Relaxed structures from a DFT study of these cases:
- H2O adsorbed on a full inhibitor layer of (dimethylamino)trimethylsilane (bound by SiMe3(NMe2) + H* → SiC3H9* + C2H7N; 2.7 per nm²) on amorphous MoO3 with 4.1 OH per nm² (a model of molybdenum's native oxide)
- the reaction C3H9OSi* + H2O → C3H10OSi + OH* at a full inhibitor layer of (dimethylamino)trimethylsilane (bound by SiMe3(NMe2) + H* → SiC3H9* + C2H7N; 2.7 per nm²) on amorphous MoO3 with 4.1 OH per nm² (a model of molybdenum's native oxide)
- the reaction C3H9Si* + H2O → C3H10OSi + H* at a full inhibitor layer of (dimethylamino)trimethylsilane (bound by SiMe3(NMe2) + H* → SiC3H9* + C2H7N; 2.7 per nm²) on amorphous MoO3 with 4.1 OH per nm² (a model of molybdenum's native oxide)

They can include metastable forms and reference structures, such as a clean host or a free molecule. Learned potentials proposed many of the starting structures, and made any amorphous part.

A slab (C9H30Mo24O75Si3), relaxed in r2SCAN+rVV10 with the first 43 atoms held:
141
Lattice="13 0 0 -6.5 11.2583 0 0 0 30" pbc="T T F"
O -2.151 4.494 6
O -0.95 9.185 7.229
O 8.567 1.091 7.396
Mo -2.117 4.834 7.626
O -1.539 6.527 7.747
O 6.435 5.624 7.984
O 9.152 5.327 8.115
O -0.499 4.087 8.322
O 10.257 3.019 8.43
O 5.813 8.746 8.506
O 2.169 2.164 8.592
O 3.189 4.625 8.637
Mo -1.074 8.255 8.609
O 0.763 7.199 8.722
Mo 8.963 1.84 8.828
O 2.924 8.847 8.979
O 7.749 3.328 9.081
Mo 7.602 5.463 9.164
O -2.623 8.65 9.317
O 4.824 2.537 9.488
Mo 2.947 3.269 9.6
O 0.022 9.267 9.84
O 9.829 0.616 9.915
O -0.38 1.605 9.937
O 7.693 7.056 9.885
Mo 1.635 8.255 9.87
Mo -0.291 3.282 9.985
O -5.095 9.765 10.029
O 7.378 1.193 10.089
Mo 6.277 8.704 10.109
O -2.503 11.09 10.23
Mo 6.331 2.698 10.397
O 1.331 3.843 10.587
O 6.424 4.612 10.554
O -1.199 6.78 10.633
O 5.244 7.024 10.683
O 5.21 9.742 10.908
Mo -3.538 9.984 10.949
O 9.081 5.018 10.977
O -1.529 3.874 11.064
O 2.178 7.141 11.236
O 3.85 4.557 11.278
O 2.118 9.838 11.312
O 3.068 2.07 11.442
Mo 9.013 0.253 11.625
O 9.069 2.446 11.697
Mo 4.919 5.751 11.891
O -2.718 8.588 11.99
O 5.988 2.449 12.054
Mo 9.669 4.032 12.274
Mo -1.51 7.232 12.259
O -4.095 10.904 12.343
O 7.089 8.318 12.441
O 10.307 0.199 12.676
O 0.154 7.735 12.776
O 7.526 0.493 12.853
O -2.144 5.751 12.945
O 0.859 2.02 12.956
Mo 2.773 1.689 13.109
O 6.079 5.055 13.106
O 3.933 6.691 13.068
Mo 2.005 7.208 13.201
O 11.106 3.104 13.465
O 4.546 0.797 13.556
O 8.6 4.387 13.604
O 3.245 3.09 13.916
Mo 6.263 1.132 13.995
O 1.574 5.856 14.111
Mo -0.488 2.298 14.192
Mo 7.055 8.363 14.177
O 2.315 8.553 14.21
O -1.866 8.019 14.5
O 6.591 2.807 14.643
O 7.066 6.681 14.792
O 5.657 9.247 14.787
O 2.138 0.727 14.9
O 12.047 0.771 14.882
Mo 6.767 4.721 14.926
O -4.485 9.109 14.85
H 2.963 9.748 14.938
O 6.517 0.176 15.35
O 0.127 3.294 15.436
O 3.399 10.485 15.455
O 5.364 4.853 15.823
H -0.694 4.712 15.884
O -2.57 10.284 15.888
Mo -2.549 8.326 16.045
O 8.055 4.651 16.186
O -1.337 5.399 16.178
O -3.489 6.837 16.328
Mo -4.256 10.943 16.326
O 10.282 3.106 16.401
H 1.8 8.343 16.417
Mo 4.971 10.543 16.364
H 2.637 3.775 16.454
H 1.45 6.622 16.619
O -6.029 10.649 16.584
Mo 9.983 4.77 16.731
H 5.285 2.243 16.789
H 10.863 1.617 17.049
C 1.607 7.562 17.151
O -1.195 8.179 17.22
O 11.11 0.736 17.434
H 6.472 7.464 17.364
C 2.53 3.757 17.54
O -3.99 9.209 17.46
O 4.806 9.298 17.474
O 2.612 0.892 17.616
H 1.465 3.802 17.776
H 2.505 7.463 17.768
C 5.141 2.158 17.867
H 3.009 4.66 17.93
H 5.579 1.213 18.193
H 7.494 6.288 18.197
Si 0.169 8.006 18.216
H 0.562 10.428 18.196
Si 3.341 2.274 18.29
H 5.698 2.976 18.333
C 6.987 7.248 18.3
O 9.953 4.883 18.411
Si -4.81 8.583 18.79
H -0.588 5.78 18.962
C 0.373 9.688 18.978
H 6.216 7.149 19.069
H 6.541 10.448 19.151
H -2.983 7.043 19.431
C -0.167 6.661 19.451
H -0.518 9.992 19.533
H 1.222 9.702 19.666
C -5.633 9.991 19.694
H 0.785 6.367 19.904
C -3.5 7.877 19.906
H -4.908 10.773 19.93
C 3.031 2.136 20.116
H -0.844 6.962 20.249
H -2.766 8.637 20.185
H 1.961 2.109 20.335
H 3.489 1.237 20.533
H 3.457 2.998 20.635
H 6.972 9.614 20.642
H -3.955 7.496 20.825

A slab (C12H38Mo24O75Si4), relaxed in r2SCAN+rVV10 with the first 43 atoms held:
153
Lattice="13 0 0 -6.5 11.2583 0 0 0 30" pbc="T T F"
O -2.151 4.494 6
O -0.95 9.185 7.229
O 8.567 1.091 7.396
Mo -2.117 4.834 7.626
O -1.539 6.527 7.747
O 6.435 5.624 7.984
O 9.152 5.327 8.115
O -0.499 4.087 8.322
O 10.257 3.019 8.43
O 5.813 8.746 8.506
O 2.169 2.164 8.592
O 3.189 4.625 8.637
Mo -1.074 8.255 8.609
O 0.763 7.199 8.722
Mo 8.963 1.84 8.828
O 2.924 8.847 8.979
O 7.749 3.328 9.081
Mo 7.602 5.463 9.164
O -2.623 8.65 9.317
O 4.824 2.537 9.488
Mo 2.947 3.269 9.6
O 0.022 9.267 9.84
O 9.829 0.616 9.915
O -0.38 1.605 9.937
O 7.693 7.056 9.885
Mo 1.635 8.255 9.87
Mo -0.291 3.282 9.985
O -5.095 9.765 10.029
O 7.378 1.193 10.089
Mo 6.277 8.704 10.109
O -2.503 11.09 10.23
Mo 6.331 2.698 10.397
O 1.331 3.843 10.587
O 6.424 4.612 10.554
O -1.199 6.78 10.633
O 5.244 7.024 10.683
O 5.21 9.742 10.908
Mo -3.538 9.984 10.949
O 9.081 5.018 10.977
O -1.529 3.874 11.064
O 2.178 7.141 11.236
O 3.85 4.557 11.278
O 2.118 9.838 11.312
O 3.056 2.074 11.453
Mo 9.006 0.256 11.624
O 9.049 2.451 11.701
Mo 4.915 5.754 11.889
O -2.706 8.596 11.988
O 5.982 2.445 12.053
Mo 9.662 4.033 12.278
Mo -1.503 7.236 12.259
O 7.189 8.292 12.377
O -4.093 10.9 12.35
O 10.306 0.211 12.669
O 0.163 7.737 12.77
O 7.517 0.493 12.856
O 0.835 1.982 12.98
O -2.138 5.758 12.952
Mo 2.751 1.679 13.114
O 6.083 5.058 13.089
O 3.933 6.694 13.071
Mo 2.007 7.204 13.211
O 11.104 3.08 13.44
O 4.537 0.809 13.576
O 8.605 4.405 13.612
O 3.204 3.076 13.939
Mo 6.259 1.143 14
O 1.567 5.845 14.106
Mo 7.096 8.374 14.11
Mo -0.51 2.29 14.217
O 2.3 8.528 14.252
O -1.837 8.047 14.486
O 6.585 2.82 14.64
O 5.696 9.31 14.6
O 7.009 6.714 14.768
O 2.112 0.704 14.922
Mo 6.733 4.738 14.925
O -4.449 9.093 14.851
H 2.924 9.777 14.937
O 12.047 0.782 14.968
O 6.524 0.192 15.359
O 0.125 3.334 15.407
O 3.388 10.543 15.385
H -0.678 4.768 15.84
O 5.317 4.862 15.803
O -2.572 10.296 15.909
Mo -2.553 8.339 16.016
O 10.206 3.191 16.191
O 7.998 4.705 16.188
O -1.315 5.447 16.164
O -3.513 6.854 16.262
Mo 4.967 10.446 16.295
Mo -4.28 10.913 16.333
H 2.512 3.782 16.497
Mo 9.981 4.813 16.648
H 1.546 6.977 16.563
O -6.044 10.545 16.579
H 5.129 2.282 16.677
H 1.764 8.728 16.671
O 4.746 9.006 17.13
O -1.222 8.168 17.22
H 6.53 7.406 17.326
C 1.606 7.821 17.255
O -3.972 9.187 17.484
O 11.124 0.425 17.587
O 2.526 0.867 17.641
H 8.231 0.899 17.626
C 2.425 3.737 17.585
C 5.052 2.145 17.757
H 1.364 3.756 17.84
H 2.487 7.672 17.886
H 5.497 1.18 18.007
H 2.895 4.64 17.988
H 8.665 2.507 18.211
H 5.649 2.933 18.224
Si 3.279 2.251 18.279
O 9.946 4.807 18.343
H 7.479 6.249 18.26
C 6.988 7.223 18.297
Si 0.077 7.954 18.28
C 8.619 1.454 18.485
H -0.428 5.573 18.628
H 0.343 10.363 18.712
Si -4.792 8.539 18.793
Si 10.284 0.811 18.998
H 6.176 7.169 19.028
H 6.634 10.459 19.119
H 7.909 1.345 19.309
H -1.514 2.938 19.264
C -0.18 6.411 19.28
C 0.056 9.501 19.317
H -3.014 6.949 19.425
H 3.091 9.724 19.354
H -0.94 9.688 19.723
C -5.594 9.96 19.704
H 0.759 6.174 19.789
C 11.334 2.054 19.886
C -3.526 7.774 19.922
H -0.962 6.503 20.034
C 3.606 10.48 19.951
H -4.845 10.707 19.977
H -0.694 1.625 20.141
C 3.069 2.101 20.12
H 0.754 9.426 20.153
H 4.571 10.07 20.249
H -2.786 8.496 20.272
H 2.013 2.075 20.399
H 3.548 1.198 20.505
H 3.525 2.959 20.621
H 6.953 9.593 20.63
H 10.854 2.383 20.811
H -4.029 7.357 20.8
H 3.016 10.651 20.856

A slab (C12H40Mo24O76Si4), relaxed in r2SCAN+rVV10 with the first 43 atoms held:
156
Lattice="13 0 0 -6.5 11.2583 0 0 0 30" pbc="T T F"
O -2.151 4.494 6
O -0.95 9.185 7.229
O 8.567 1.091 7.396
Mo -2.117 4.834 7.626
O -1.539 6.527 7.747
O 6.435 5.624 7.984
O 9.152 5.327 8.115
O -0.499 4.087 8.322
O 10.257 3.019 8.43
O 5.813 8.746 8.506
O 2.169 2.164 8.592
O 3.189 4.625 8.637
Mo -1.074 8.255 8.609
O 0.763 7.199 8.722
Mo 8.963 1.84 8.828
O 2.924 8.847 8.979
O 7.749 3.328 9.081
Mo 7.602 5.463 9.164
O -2.623 8.65 9.317
O 4.824 2.537 9.488
Mo 2.947 3.269 9.6
O 0.022 9.267 9.84
O 9.829 0.616 9.915
O -0.38 1.605 9.937
O 7.693 7.056 9.885
Mo 1.635 8.255 9.87
Mo -0.291 3.282 9.985
O -5.095 9.765 10.029
O 7.378 1.193 10.089
Mo 6.277 8.704 10.109
O -2.503 11.09 10.23
Mo 6.331 2.698 10.397
O 1.331 3.843 10.587
O 6.424 4.612 10.554
O -1.199 6.78 10.633
O 5.244 7.024 10.683
O 5.21 9.742 10.908
Mo -3.538 9.984 10.949
O 9.081 5.018 10.977
O -1.529 3.874 11.064
O 2.178 7.141 11.236
O 3.85 4.557 11.278
O 2.118 9.838 11.312
O 3.066 2.076 11.464
Mo 9.008 0.255 11.625
O 9.054 2.453 11.706
Mo 4.917 5.753 11.888
O -2.71 8.592 11.988
O 5.983 2.447 12.053
Mo 9.672 4.035 12.276
Mo -1.502 7.236 12.258
O 7.145 8.31 12.391
O -4.088 10.899 12.352
O 10.306 0.204 12.669
O 0.161 7.744 12.768
O 7.521 0.495 12.858
O -2.128 5.754 12.947
O 0.857 1.977 12.993
Mo 2.769 1.674 13.126
O 6.098 5.063 13.081
O 3.935 6.689 13.072
Mo 2.008 7.204 13.205
O 11.123 3.076 13.433
O 4.553 0.799 13.58
O 8.626 4.412 13.621
Mo 6.271 1.147 14.008
O 3.226 3.069 13.953
O 1.561 5.844 14.097
Mo 7.062 8.385 14.125
Mo -0.503 2.271 14.215
O 2.301 8.534 14.238
O -1.844 8.031 14.494
O 6.599 2.831 14.634
O 5.648 9.29 14.645
O 7.03 6.715 14.766
O -4.477 9.113 14.842
O 12.046 0.747 14.917
Mo 6.744 4.747 14.914
H 2.893 9.811 14.95
O 2.143 0.698 14.952
O 6.54 0.196 15.365
O 0.117 3.29 15.442
O 3.322 10.58 15.417
H -0.689 4.733 15.791
O 5.321 4.894 15.775
O -2.571 10.25 15.942
Mo -2.539 8.327 16.031
O 10.194 3.198 16.129
O -1.332 5.429 16.068
O 8 4.7 16.202
H 4.572 2.5 16.328
O -3.51 6.827 16.27
Mo 4.909 10.468 16.318
Mo -4.315 10.875 16.345
H 1.81 8.231 16.426
Mo 9.981 4.813 16.608
H 1.412 6.522 16.625
O -6.06 10.539 16.567
H 1.969 3.763 17.053
C 1.59 7.457 17.16
O -1.207 8.125 17.228
O 4.71 9.04 17.185
H 5.408 1.339 17.38
C 4.835 2.268 17.364
H 6.435 7.357 17.368
O 11.175 0.475 17.542
O -4.016 9.137 17.472
O 2.48 0.777 17.706
H 5.472 3.078 17.724
H 2.483 7.332 17.779
H 8.158 1.35 18.143
C 2.152 3.582 18.115
H 11.111 1.341 18.185
H 7.482 6.188 18.178
Si 0.154 7.924 18.214
H 0.531 10.347 18.206
Si 3.275 2.128 18.344
O 10.055 4.746 18.322
C 6.967 7.143 18.294
H 2.614 4.481 18.533
H 1.188 3.43 18.606
H 7.82 2.962 18.774
H 10.765 3.19 18.761
Si -4.843 8.49 18.779
H -0.6 5.699 18.955
C 0.369 9.602 18.988
C 8.034 1.93 19.062
O 10.883 2.285 19.126
H 6.209 7.031 19.075
H 6.451 10.297 19.119
H -3.027 6.947 19.437
C -0.198 6.584 19.453
H 7.159 1.539 19.588
H -0.514 9.895 19.563
H 1.233 9.618 19.657
C 7.282 9.872 19.682
H 3.562 10.713 19.844
H 0.745 6.298 19.926
C -3.543 7.784 19.911
H -5.026 10.68 19.928
C 3.579 1.721 20.133
Si 9.565 1.859 20.111
H 4.142 0.789 20.232
H -0.896 6.883 20.234
H -2.804 8.538 20.193
H 4.16 2.515 20.609
H 6.883 9.478 20.621
C 9.979 0.143 20.688
H 2.643 1.615 20.686
H -4.006 7.408 20.828
H 9.388 4.105 21.093
H 10.931 0.133 21.223
H 2.71 11.019 21.363
C 9.498 3.095 21.496
H 10.407 3.069 22.1
H 8.648 2.904 22.156
